Relaxed structures: Ge0.96875Sn0.03125/In0.0625Ga0.9375As on GaAs(110)

Each layer is strained to the substrate's lattice, and an alloy is one quasirandom cell.

A superlattice of the two layers (As32Ga30Ge62In2Sn2), relaxed in r2SCAN:
128
Lattice="7.9917 0 0 0 11.302 0 0 0 32.2195" pbc="T T T"
Ge 0 0.009 1.04
Ge 3.996 0.024 1.038
Ge 2.001 4.273 0.97
Ge 5.99 4.273 0.97
Ge 0 5.68 1.031
Ge 3.996 5.691 1.001
Ge 2.001 9.911 0.98
Ge 5.991 9.911 0.98
Ge 0 1.502 2.969
Ge 3.996 1.503 3.002
Ge 1.989 2.907 2.994
Ge 6.003 2.907 2.994
Ge 0 7.151 3.002
Ge 3.996 7.151 2.961
Ge 1.997 8.567 3.022
Ge 5.995 8.567 3.022
Ge 3.996 5.65 4.88
Ge 0 0.127 4.981
Ge 3.996 0.091 5.015
Ge 1.98 4.291 5.004
Ge 6.012 4.291 5.004
Ge 0 5.739 5.011
Ge 1.978 10.001 5.013
Ge 6.014 10.001 5.013
Ge 0 1.507 7.01
Ge 3.996 1.499 7.028
Ge 2 2.919 7.039
Ge 5.992 2.919 7.039
Sn 3.996 7.139 6.987
Ge 0 7.155 7.026
Ge 1.914 8.642 7.037
Ge 6.078 8.642 7.037
Ge 0 0.114 9.026
Ge 3.996 0.092 9.041
Ge 0 5.747 9.044
Ge 1.984 4.304 9.07
Ge 6.008 4.304 9.07
Ge 3.996 5.676 9.109
Ge 1.981 9.999 9.065
Ge 6.011 9.999 9.065
Ge 0 1.49 11.018
Ge 3.996 7.163 11.033
Ge 3.996 1.495 11.056
Ge 1.979 2.89 11.067
Ge 6.012 2.89 11.067
Ge 0 7.152 11.057
Ge 1.992 8.574 11.071
Ge 6 8.574 11.071
Ge 3.996 5.685 12.949
Ge 0 0.123 13.017
Ge 3.996 0.097 13.074
Ge 1.991 4.324 13.051
Ge 6 4.324 13.051
Ge 0 5.758 13.074
Ge 1.982 10.003 13.08
Ge 6.01 10.003 13.08
Ge 0 1.529 15.006
Ge 2.02 2.887 15.045
Ge 5.972 2.887 15.045
Ge 3.996 1.439 15.124
Sn 3.996 7.033 15.132
Ge 0 7.098 15.134
Ge 1.935 8.555 15.059
Ge 6.056 8.555 15.059
In 0 0.035 17.095
Ga 0 5.63 17.099
Ga 3.996 11.28 17.092
As 1.976 4.156 17.164
As 6.016 4.156 17.164
Ga 3.996 5.537 17.218
As 2.066 9.791 17.163
As 5.926 9.791 17.163
As 3.996 1.314 19.161
Ga 2.006 2.742 19.18
Ga 5.985 2.742 19.18
As 3.996 6.946 19.212
As 0 6.966 19.16
Ga 2.009 8.361 19.16
Ga 5.983 8.361 19.16
As 0 1.39 19.285
As 2.013 4.175 21.162
As 5.978 4.175 21.162
Ga 0 5.568 21.174
Ga 3.996 5.573 21.208
As 2.001 9.793 21.16
As 5.991 9.793 21.16
Ga 0 11.205 21.192
Ga 3.996 11.214 21.172
As 0 1.397 23.11
As 3.996 1.32 23.183
Ga 2.014 2.762 23.157
Ga 5.978 2.762 23.157
As 0 6.973 23.184
As 3.996 6.953 23.198
Ga 2.012 8.368 23.16
Ga 5.98 8.368 23.16
As 1.997 4.147 25.183
As 5.995 4.147 25.183
Ga 0 5.564 25.194
Ga 3.996 5.558 25.207
As 2.085 9.719 25.187
As 5.906 9.719 25.187
In 0 11.228 25.23
Ga 3.996 11.213 25.197
As 3.996 1.331 27.204
Ga 2.016 2.774 27.213
Ga 5.976 2.774 27.213
As 3.996 6.942 27.23
As 0 6.972 27.206
Ga 2.013 8.364 27.208
Ga 5.978 8.364 27.208
As 0 1.419 27.339
As 2.005 4.162 29.217
As 5.987 4.162 29.217
Ga 0 5.562 29.215
Ga 3.996 5.562 29.234
As 1.997 9.802 29.19
As 5.994 9.802 29.19
Ga 0 11.214 29.249
Ga 3.996 11.214 29.208
As 0 1.362 31.225
As 3.996 1.366 31.198
Ga 1.997 2.797 31.249
Ga 5.995 2.797 31.249
As 0 7.027 31.195
As 3.996 7.038 31.183
Ga 1.997 8.46 31.242
Ga 5.995 8.46 31.242
